Relaxed structures: amorphous Si67Ge28La5 oxide

A learned potential made each cell by melting and quenching, and DFT then relaxed it at 0 K.

A cell of the glass, with its volume free (Ge9La2O65Si22), relaxed in r2SCAN+rVV10:
98
Lattice="11.1689 0 0 0 11.1689 0 0 0 11.1689" pbc="T T T"
Si 3.586 2.391 0.134
O 5.822 0.176 0.381
O 2.693 7.975 0.369
O 7.782 8.894 0.376
O 5.169 7.693 0.467
O 4.189 3.77 0.702
O 8.068 4.511 1.23
O 3.619 1.243 1.301
Si 3.953 8.285 1.338
O 0.436 9.679 1.32
Si 4.781 0.149 1.653
O 7.495 6.926 1.692
O 4.146 9.853 1.684
Si 4.32 4.489 2.172
O 5.62 5.44 2.221
O 0.96 7.102 2.243
Ge 8.138 8.665 2.187
O 8.365 10.496 2.318
O 2.881 5.228 2.442
Si 0.193 8.521 2.422
Si 7.298 5.322 2.463
O 9.794 8.215 2.625
O 3.536 7.655 2.779
O 5.491 0.544 3.048
Si 2.3 6.622 3.038
O 4.363 3.293 3.259
O 7.049 3.853 3.324
O 10.476 4.157 3.371
O 8.734 1.76 3.514
Si 8.895 0.133 3.582
O 7.015 8.556 3.629
O 10.547 0.063 3.712
O 8.379 5.862 3.682
La 0.498 2.358 3.821
O 0.897 9.143 3.778
Si 7.707 2.795 4.253
Si 9.597 5.057 4.332
O 1.888 6.503 4.604
Si 5.453 0.809 4.665
Si 0.251 10.27 4.715
Ge 3.755 3.188 4.894
O 2.067 3.369 4.948
O 6.641 1.886 5.047
O 8.25 10.753 4.961
Ge 7.02 9.496 5.091
O 4.097 1.485 5.228
O 8.697 3.786 5.31
O 1.364 0.104 5.392
O 10.561 5.827 5.387
O 5.622 10.53 5.379
O 4.702 4.327 5.825
O 10.415 9.634 5.777
O 10.767 2.067 5.939
Si 0.878 6.36 5.864
O 7.234 8.604 6.6
O 0.64 7.725 6.696
Ge 9.644 3.018 6.753
O 1.649 5.43 6.944
Ge 1.725 0.128 7.147
Si 10.873 8.953 7.193
O 3.368 10.744 7.187
O 6.188 6.025 7.386
Ge 5.12 4.643 7.474
O 4.614 8.457 7.537
O 8.409 2.126 7.609
Ge 6.189 7.721 7.729
O 10.078 4.35 7.796
O 0.654 10.125 7.852
O 6.063 3.311 8.084
O 9.643 8.67 8.134
O 1.658 1.501 8.241
Si 4.093 9.803 8.268
Si 2.244 5.518 8.444
O 3.725 4.837 8.495
Si 7.357 2.631 8.741
O 2.371 7.014 9.026
O 5.321 10.633 8.974
O 6.707 8.165 9.344
La 8.273 9.999 9.291
Ge 10.788 4.153 9.402
O 1.245 4.733 9.434
O 6.989 1.207 9.457
O 3.106 9.465 9.483
Si 1.132 1.62 9.798
O 10.874 2.422 9.752
O 8.011 3.501 9.903
Si 5.567 0.669 10.031
O 4.463 1.831 10.039
Si 2.195 8.245 10.037
O 0.664 8.739 10.128
O 7.277 5.933 10.344
O 9.882 5.093 10.547
O 1.113 0.197 10.551
O 9.864 10.526 10.624
O 2.093 2.54 10.74
Si 8.302 4.786 10.848
Si 0.178 10.08 10.933
Ge 6.822 7.43 11.151

A cell of the glass, with its volume free (Ge9La2O65Si22), relaxed in r2SCAN+rVV10:
98
Lattice="11.4059 0 0 0 11.4059 0 0 0 11.4059" pbc="T T T"
O 5.758 2.067 0.173
O 4.8 8.264 0.155
O 4.846 10.991 0.377
Si 4.518 1.131 0.655
Ge 4.237 5.175 0.729
O 2.803 6.193 0.713
O 0.93 4.09 0.951
O 5.777 5.937 1.14
O 10.345 8.831 1.169
Ge 4.535 9.528 1.288
O 2.799 9.279 1.57
Ge 1.429 5.612 1.676
O 11.391 6.576 1.712
O 3.85 4.08 2.084
O 4.408 1.376 2.256
Si 10.902 7.959 2.4
Si 6.305 5.848 2.655
O 5.352 9.423 2.761
O 7.122 4.453 2.858
Si 2.033 9.632 2.916
O 1.702 11.222 2.911
O 0.699 8.764 3.088
O 7.278 7.051 3.154
O 1.986 5.604 3.307
O 9.782 7.784 3.542
O 9.677 3.389 3.633
Ge 3.57 4.876 3.675
O 4.995 6.009 3.651
Si 4.655 1.669 3.806
O 8.922 0.903 4.145
O 0.515 1.778 4.122
Ge 8.226 4.175 4.186
Si 1.709 0.69 4.277
O 6.093 1.072 4.303
O 4.895 3.257 4.284
Si 8.506 7.143 4.282
O 2.889 9.338 4.314
O 3.225 1.267 4.509
Ge 10.246 2.011 4.524
O 8.882 5.649 4.782
La 5.504 8.43 4.786
Si 7.511 0.485 4.885
O 7.36 10.326 4.884
O 3.073 4.705 5.34
O 7.28 3.38 5.46
O 7.883 7.896 5.527
O 1.336 11.07 5.497
Si 5.667 3.458 5.779
Si 2.176 9.68 5.762
O 4.048 7.146 6.14
O 1.172 8.464 6.134
O 10.287 2.332 6.256
O 7.882 0.841 6.537
O 5.324 4.843 6.511
Si 3.837 5.617 6.47
O 5.082 2.201 6.602
O 5.801 9.398 6.909
O 3.276 10.02 6.857
La 8.178 9.714 6.99
Ge 9.221 1.623 7.431
O 10.738 7.03 7.563
Si 0.551 8.116 7.581
O 2.936 5.297 7.792
Si 4.619 10.001 7.794
O 11.299 9.525 8.046
Si 4.689 1.69 8.089
O 4.951 0.122 8.213
O 10.033 0.283 8.241
O 3.114 1.923 8.452
O 8.768 2.757 8.628
O 1.679 7.566 8.568
O 8.475 7.838 8.562
Si 9.722 6.839 8.825
O 9.106 5.361 8.879
O 5.672 2.557 9.025
Si 2.381 6.174 9.023
O 4.196 9.191 9.125
O 7.256 9.995 9.076
Si 11.116 10.768 9.074
O 1.165 11.39 9.437
O 6.192 7.515 9.606
Si 8.83 3.983 9.69
Si 7.432 8.546 9.673
Ge 2.129 1.424 9.806
O 1.237 5.329 9.826
O 3.707 6.662 9.814
O 0.801 2.529 9.922
Si 4.678 7.934 10.005
O 10.412 7.435 10.196
O 10.368 10.13 10.36
Si 5.919 3.231 10.463
O 7.398 3.922 10.467
O 10.079 3.933 10.727
Ge 0.425 4.029 10.692
O 4.679 4.268 10.716
O 8.249 8.559 11.079
Si 9.865 8.744 11.058
O 3.116 1.466 11.259

A cell of the glass, with its volume free (Ge9La2O65Si22), relaxed in r2SCAN+rVV10:
98
Lattice="11.7461 0 0 0 11.7461 0 0 0 11.7461" pbc="T T T"
O 6.285 10.454 0.128
O 11.074 0.876 0.242
O 5.292 7.239 0.17
Si 2.769 10.602 0.244
Si 6.929 7.302 0.329
La 10.876 10.312 0.498
O 3.03 2.483 0.608
O 3.558 9.199 0.664
O 5.122 0.943 1.064
O 0.511 4.962 1.095
La 4.8 4.732 1.158
O 7.16 5.894 1.173
O 7.526 8.369 1.354
Ge 7.319 10.129 1.521
O 2.738 11.662 1.534
Si 3.609 1.276 1.569
O 8.808 10.897 1.576
O 2.945 5.246 2.248
O 11.326 8.612 2.153
O 8.332 3.883 2.398
Ge 8.411 5.632 2.38
O 10.006 6.239 2.371
Si 1.369 5.08 2.474
Si 11.153 7.264 2.908
O 6.194 10.15 2.92
O 3.675 2.032 2.997
O 0.69 6.343 3.27
O 1.218 3.699 3.387
O 5.915 4.258 3.62
Ge 7.479 3.323 3.811
O 6.928 1.677 3.855
O 7.828 6.269 3.939
Ge 2.571 2.85 4.09
O 8.215 9.151 4.21
Si 6.675 9.701 4.387
O 10.471 7.608 4.507
Ge 8.583 7.573 4.801
O 9.042 0.242 4.927
O 8.718 3.519 5.035
O 3.615 3.884 5.025
Si 5.042 4.612 4.998
O 4.764 6.196 5.099
O 11.687 0.047 5.189
Ge 7.392 0.703 5.247
O 2.051 1.639 5.188
O 6.036 8.416 5.151
O 3.507 8.646 5.322
O 0.968 8.816 5.438
O 6.513 10.96 5.394
Si 4.735 7.671 5.75
Si 11.205 8.491 5.776
Si 10.244 11.367 5.801
O 10.234 9.752 5.886
Si 1.289 0.502 5.999
O 6.037 4.055 6.137
Si 2.318 9.343 6.175
O 2.272 10.955 6.163
Si 9.428 3.769 6.482
O 8.533 7.294 6.511
O 10.124 5.22 6.563
O 6.993 1.6 6.677
O 10.556 2.666 6.771
O 11.092 7.561 7.071
Si 6.777 3.112 7.24
O 10.098 0.157 7.318
Si 9.798 6.606 7.332
O 0.788 1.078 7.44
O 4.682 7.512 7.371
O 8.231 3.739 7.573
O 2.452 8.801 7.705
Si 10.975 1.45 7.782
O 5.883 3.141 8.536
Si 3.495 7.799 8.456
O 2.737 6.414 8.882
O 9.505 6.461 8.876
O 10.6 1.763 9.285
O 3.735 2.15 9.802
O 4.097 8.43 9.831
Ge 5.453 2.458 10.051
O 6.141 0.873 10.349
O 0.641 5.62 10.331
Si 2.231 5.838 10.318
O 1.196 2.478 10.385
Ge 9.424 7.341 10.4
O 10.025 8.909 10.575
O 7.661 7.249 10.662
Si 2.675 2.831 10.79
O 2.971 4.454 10.752
Ge 11.28 2.106 10.866
O 3.901 11.284 10.995
O 10.632 3.701 11.216
O 5.726 3.58 11.319
Si 3.922 8.018 11.401
O 1.337 10.313 11.436
Si 11.342 5.114 11.5
O 10.153 6.211 11.55
O 2.778 6.865 11.46
Si 5.389 11.732 11.482

A cell of the glass, with its volume free (Ge9La2O65Si22), relaxed in r2SCAN+rVV10:
98
Lattice="11.2412 0 0 0 11.2412 0 0 0 11.2412" pbc="T T T"
O 7.774 10.096 0.018
O 0.426 3.075 0.08
O 1.816 5.291 0.243
O 7.338 1.259 0.598
Ge 1.709 2.03 0.562
O 4.166 6.303 0.64
O 9.815 0.45 0.736
O 6.008 8.234 0.691
O 3.269 2.754 0.848
O 6.743 5.784 0.801
O 3.294 10.376 0.916
O 10.557 5.28 1.047
Si 7.067 2.782 1.053
Si 5.562 6.793 1.288
O 1.014 8.29 1.402
O 8.466 3.363 1.635
O 0.934 1.065 1.802
Si 10.674 0.492 2.104
O 5.889 3.042 2.133
Ge 4.262 2.44 2.27
Ge 9.523 4.579 2.261
O 4.614 0.754 2.461
Si 3.844 10.588 2.462
O 10.829 10.203 2.602
Si 0.204 8.736 2.714
O 5.409 6.942 2.879
O 10.31 7.625 2.948
O 4.836 9.426 2.91
O 7.7 8.32 2.992
O 8.586 5.758 3.139
O 9.927 1.31 3.294
O 3.191 3.124 3.436
O 10.659 3.809 3.382
Si 8.84 7.316 3.528
O 2.592 10.677 3.497
Ge 6.059 8.427 3.698
O 1.144 8.628 4.057
Si 10.193 2.538 4.333
Si 1.831 9.986 4.74
O 4.904 4.767 4.766
O 6.414 9.699 4.958
Ge 3.689 3.493 5.092
O 8.957 7.518 5.148
O 8.882 3.037 5.199
La 1.012 5.97 5.228
O 6.198 7.073 5.236
O 0.074 2.142 5.411
O 0.669 10.885 5.383
O 3.63 7.113 5.474
Si 4.898 6.093 5.643
O 4.346 2.082 5.8
O 2.377 4.346 5.826
O 10.346 5.138 5.889
O 2.857 9.536 5.906
Si 9.077 4.263 6.27
Ge 7.734 6.957 6.254
Si 0.449 0.906 6.423
O 7.735 5.229 6.401
Si 2.922 8.076 6.642
Ge 6.796 9.834 6.631
O 1.501 7.432 6.9
O 7.976 11.005 7.121
O 5 5.792 7.209
O 1.738 1.202 7.285
O 7.333 8.272 7.347
O 10.409 0.593 7.389
O 5.323 10.436 7.478
O 9.284 3.754 7.828
La 3.857 1.484 7.867
O 3.901 8.27 7.936
O 9.483 6.689 8.176
Si 9.234 11.075 8.167
O 4.694 3.449 8.498
O 9.725 9.564 8.544
Si 4.804 5.02 8.62
Si 4.68 9.476 8.65
Ge 9.633 5.062 8.924
Ge 9.519 8.04 9.323
O 3.491 5.588 9.401
O 6.103 5.591 9.442
O 3.654 10.436 9.474
O 8.769 0.578 9.555
O 11.21 5.001 9.644
O 5.912 9.107 9.576
O 8.579 5.033 10.295
O 8.07 7.776 10.258
O 10.84 7.822 10.448
O 2.236 1.017 10.462
O 2.314 7.62 10.491
Si 7.003 5.018 10.632
O 1.227 9.912 10.564
Si 2.624 10.705 10.722
Si 2.985 6.175 10.798
Si 6.945 8.812 10.779
O 6.616 3.477 10.905
Si 0.995 8.379 11.02
Si 8.44 0.315 11.134
Si 0.356 4.688 11.186

A cell of the glass, with its volume free (Ge9La2O65Si22), relaxed in r2SCAN+rVV10:
98
Lattice="11.2685 0 0 0 11.2685 0 0 0 11.2685" pbc="T T T"
O 3.012 2.901 0.001
Si 6.076 0.143 0.132
O 4.73 10.451 0.074
O 1.117 10.824 0.219
O 0.046 4.099 0.403
Ge 8.694 9.392 0.401
O 7.312 10.446 0.432
Ge 10.074 2.924 0.825
O 8.889 5.715 0.911
O 2.053 6.089 0.897
O 10.587 1.271 0.98
O 6.107 1.322 1.273
O 5.152 8.177 1.336
Si 5.878 2.933 1.381
Ge 3.026 2.622 1.746
Ge 0.99 4.926 1.657
O 2.94 9.399 1.715
Ge 1.927 10.783 1.748
O 7.018 3.923 1.885
O 9.246 9.038 1.971
O 2.823 0.95 2.134
Si 8.364 4.765 2.122
O 4.578 3.147 2.338
O 9.455 3.531 2.34
O 1.814 3.615 2.501
Si 4.16 8.709 2.512
O 0.015 5.674 2.879
O 0.871 10.417 3.084
O 3.489 7.523 3.387
O 4.972 9.78 3.432
O 8.169 5.642 3.466
La 9.557 8.968 4.172
O 10.286 0.249 4.485
Si 11.169 5.72 4.529
Si 0.539 11.03 4.546
Si 8.274 4.918 4.945
O 10.855 7.22 4.919
O 1.612 0.878 4.986
O 7.797 3.404 4.995
Si 5.11 9.79 5.044
O 9.942 4.759 5.106
O 1.237 4.988 5.099
Ge 3.635 7.261 5.105
O 3.848 5.55 5.283
O 5.03 8.221 5.526
O 0.487 9.721 5.54
O 6.405 10.585 5.545
La 9.535 2.156 5.618
O 7.989 8.365 5.59
O 3.769 10.469 5.681
O 2.982 3.096 5.783
Si 2.617 4.675 5.87
O 2.199 7.69 6.014
O 7.572 5.815 6.075
Ge 2.14 1.726 6.409
O 8.433 0.627 6.724
Si 7.719 7.297 6.735
Si 1.174 8.764 6.681
Si 7.008 11.248 6.929
O 0.521 2.12 7.077
O 5.863 1.112 7.294
Si 3.421 10.519 7.277
O 2.474 5.062 7.426
O 3.077 0.831 7.574
O 2.04 9.772 7.598
O 6.414 7.627 7.665
O 0.093 8.198 7.725
O 11.168 5.627 7.836
O 8.969 7.199 7.77
O 4.575 9.736 8.071
O 7.098 10.107 8.1
Si 10.443 7.012 8.328
O 9.721 3.235 8.41
Si 5.987 8.976 8.442
Si 1.308 5.204 8.511
Ge 5.855 2.063 8.745
Ge 0.036 2.535 8.732
O 7.187 3.179 8.683
O 4.384 3.01 8.949
O 1.175 3.74 9.23
Si 8.496 3.685 9.445
O 1.697 6.364 9.551
O 11.236 1.109 9.687
O 8.337 5.274 9.726
O 6.158 0.883 9.976
O 10.334 6.872 9.969
O 5.819 8.548 9.982
Si 4.156 3.701 10.41
O 3.861 5.287 10.382
Si 2.777 6.45 10.745
Si 8.927 6.453 10.71
O 3.416 7.936 10.714
O 9.875 10.352 10.747
O 8.834 2.916 10.849
O 8.2 7.891 10.87
Si 10.976 0.222 11.034
Si 4.741 8.804 11.145
O 5.579 3.484 11.151
